Relaxed surfaces of Cu2AlGaTe4 (I-4)

Miller indices refer to the conventional cell with roughly a = 6.0 Å, c = 12.0 Å. A slab's termination, or an adsorbate's site, needn't be the most stable one. Unless it was free, the lattice is the bulk crystal's, which may come from another functional.

A (101) slab (3 Al, 6 Cu, 3 Ga and 12 Te atoms), relaxed in r2SCAN with the first 10 atoms held:
24
Lattice="6.038 0 0 -3.019 6.7219 0 0 0 29.821" pbc="T T F"
Te 1.507 5.999 11.901
Cu 3.019 4.01 12.525
Te 1.569 1.993 13.204
Cu 0 6.693 13.873
Te -1.507 4.696 14.493
Al 0 2.654 15.222
Te 4.469 0.64 15.896
Ga 3.019 5.337 16.571
Te 1.507 3.287 17.296
Cu 3.019 1.298 17.92
Te 1.089 4.593 7.453
Cu 2.983 5.843 8.295
Cu 2.652 3.228 8.856
Te 1.603 0.75 9.132
Al 0.106 5.368 9.731
Te -1.526 3.403 10.526
Ga 0 1.314 11.18
Te -1.46 5.995 18.602
Cu 0.072 4.037 19.326
Te 4.617 1.975 19.818
Al 3.02 6.583 20.663
Ga 2.599 2.432 21.351
Te 1.378 4.684 21.466
Te 1.496 0.561 22.659

A (100) slab (4 Al, 8 Cu, 4 Ga and 16 Te atoms), relaxed in r2SCAN:
32
Lattice="6.038 0 0 0 12.0116 0 0 0 26.4548" pbc="T T F"
Te 4.408 10.386 6.832
Te 1.691 1.581 7.005
Al 3.139 11.872 8.38
Cu 5.705 9.687 8.785
Ga 0.324 2.369 8.916
Cu 3.047 5.988 9.584
Te 4.707 7.661 10.104
Te 4.404 1.42 10.247
Te 1.53 10.617 10.152
Te 1.365 4.405 10.266
Cu 0.006 0.023 11.656
Cu 3.002 3.005 11.734
Ga 3.007 9.058 11.663
Al 5.967 6.041 11.788
Te 1.469 1.501 13.187
Te 4.636 10.515 13.196
Te 4.421 4.51 13.259
Te 1.55 7.507 13.268
Al 3.09 0.036 14.667
Cu 0.017 9.01 14.72
Ga 0.012 3.052 14.792
Cu 3.013 6.028 14.799
Te 4.653 7.426 16.208
Te 1.654 10.411 16.188
Te 1.489 4.611 16.303
Te 4.35 1.655 16.351
Cu 6.01 11.994 16.871
Ga 2.695 8.375 17.539
Cu 3.352 3.681 17.67
Al 5.918 5.866 18.075
Te 1.328 7.587 19.449
Te 4.649 4.38 19.623

A (101) slab (3 Al, 6 Cu, 3 Ga and 12 Te atoms), relaxed in r2SCAN with the first 10 atoms held:
24
Lattice="6.038 0 0 -3.019 6.7219 0 0 0 29.825" pbc="T T F"
Cu 3.019 2.683 11.905
Te 1.512 0.686 12.525
Al 0 5.366 13.254
Te 4.469 3.352 13.928
Ga 0 1.327 14.603
Te 1.507 5.999 15.328
Cu 3.019 4.01 15.952
Te 1.569 1.993 16.63
Cu 0 6.693 17.3
Te -1.507 4.696 17.92
Te 1.466 3.375 7.162
Te -1.634 6.008 8.356
Al 2.56 1.556 8.53
Ga 0.004 4.125 9.171
Te 4.616 1.999 10.008
Cu -2.93 6.672 10.484
Te 1.567 4.722 11.235
Al 0.002 2.667 18.654
Te 4.505 0.597 19.302
Ga 3.121 5.34 20.078
Te 1.603 3.22 20.692
Cu 2.662 0.769 20.99
Cu -0.06 4.77 21.601
Te -1.918 6.107 22.362

A (110) slab (3 Al, 6 Cu, 3 Ga and 12 Te atoms), relaxed in r2SCAN with the first 8 atoms held:
24
Lattice="7.3688 0 0 -2.4212 6.9596 0 0 0 25.0178" pbc="T T F"
Cu 3.684 0 11.44
Te 3.668 2.577 11.4
Ga -1.211 3.48 11.44
Te -1.176 6.128 11.48
Te 2.514 6.12 13.53
Cu 0 0 13.574
Te -0.006 2.575 13.618
Al 2.474 3.48 13.574
Te 3.636 2.734 6.876
Te -1.276 6.146 7.103
Ga 3.371 0.397 7.772
Cu 5.747 3.707 7.772
Cu 2.589 3.338 9.152
Te 0.073 2.629 9.292
Al 4.915 6.947 9.302
Te 2.463 5.972 9.366
Te 3.757 2.638 15.713
Te -1.237 5.951 15.657
Ga 1.202 6.953 15.693
Cu -1.068 3.248 15.907
Al 7.015 0.488 17.129
Cu 2.095 3.734 17.241
Te 2.431 6.187 17.881
Te 0 2.743 18.188

A (102) slab (5 Al, 10 Cu, 5 Ga and 20 Te atoms), relaxed in r2SCAN with the first 8 atoms held:
40
Lattice="6.038 0 0 0 17.0326 0 0 0 22.86" pbc="T T F"
Te 1.512 0.028 11.388
Cu 3.019 2.118 11.433
Te 1.569 4.248 11.438
Cu 3.019 6.376 11.433
Ga 3.019 10.634 11.433
Te 1.45 12.768 11.434
Al 3.019 14.892 11.433
Te 1.507 8.46 11.472
Te 1.348 12.731 6.915
Te 1.434 16.992 6.945
Te 1.345 8.505 6.986
Te 1.382 4.206 7.109
Cu 2.499 6.405 7.734
Cu 2.482 10.641 7.741
Ga 2.558 14.758 7.746
Al 2.538 2.06 7.935
Al 0.068 8.56 9.191
Cu 0.13 12.726 9.195
Cu 0.124 17.008 9.204
Ga 5.993 4.364 9.326
Te 4.449 6.455 9.307
Te 4.527 10.697 9.254
Te 4.617 14.888 9.317
Te 4.622 2.061 9.417
Te 4.63 6.439 13.438
Te 4.46 2.072 13.562
Al 6.02 4.152 13.56
Cu 0.083 8.568 13.634
Te 4.591 10.678 13.577
Te 4.533 14.796 13.597
Cu 0.208 12.791 13.711
Ga 0.042 16.959 13.668
Ga 2.613 6.412 15.011
Cu 2.5 2.086 15.136
Al 2.476 10.777 15.068
Cu 2.499 14.866 15.113
Te 1.393 4.269 15.784
Te 1.418 8.525 15.884
Te 1.356 17.005 15.855
Te 1.346 12.793 16.023
